Relaxed surfaces of LiNbO2 (P63/mmc)

Miller indices refer to the conventional cell with roughly a = 2.9 Å, c = 10.4 Å. A slab's termination, or an adsorbate's site, needn't be the most stable one. Unless it was free, the lattice is the bulk crystal's, which may come from another functional.

A (0001) slab (8 Li, 8 Nb and 16 O atoms), relaxed in r2SCAN+rVV10:
32
Lattice="2.8971 0 0 0 5.0179 0 0 0 35.5393" pbc="T T F"
Li 0 4.985 7.755
O 1.449 0.794 8.624
O 0 3.379 8.698
Nb 0 1.684 9.952
Nb 1.449 4.173 10.005
O 1.449 0.85 11.29
O 0 3.333 11.316
Li 0 0.008 12.578
Li 1.449 2.5 12.574
O 1.449 4.183 13.849
O 0 1.671 13.85
Nb 1.449 0.836 15.174
Nb 0 3.346 15.172
O 0 1.673 16.497
O 1.449 4.181 16.497
Li 0 0 17.77
Li 1.449 2.509 17.769
O 1.449 0.836 19.042
O 0 3.346 19.043
Nb 0 1.673 20.365
Nb 1.449 4.181 20.367
O 1.449 0.838 21.689
O 0 3.344 21.69
Li 0 0.009 22.965
Li 1.449 2.501 22.961
O 0 1.659 24.249
O 1.449 4.193 24.224
Nb 0 3.354 25.534
Nb 1.449 0.825 25.587
O 1.449 4.148 26.841
O 0 1.715 26.915
Li 1.449 2.542 27.784

A (0001) slab (4 Li, 4 Nb and 8 O atoms), relaxed in r2SCAN+rVV10 with the first 8 atoms held:
16
Lattice="2.8971 0 0 -1.4485 2.5089 0 0 0 34.2678" pbc="T T F"
Li 0 0 12.58
O 0 1.673 13.851
Nb 1.449 0.836 15.175
O 0 1.673 16.498
Li 0 0 17.77
O 1.449 0.836 19.041
Nb 0 1.673 20.365
O 1.449 0.836 21.688
Li 0 0 7.459
O 1.449 0.836 8.576
Nb 0 1.673 9.952
O 1.449 0.836 11.276
Li 0 0 22.998
O 0 1.673 24.241
Nb 1.449 0.836 25.581
O 0 1.673 26.737
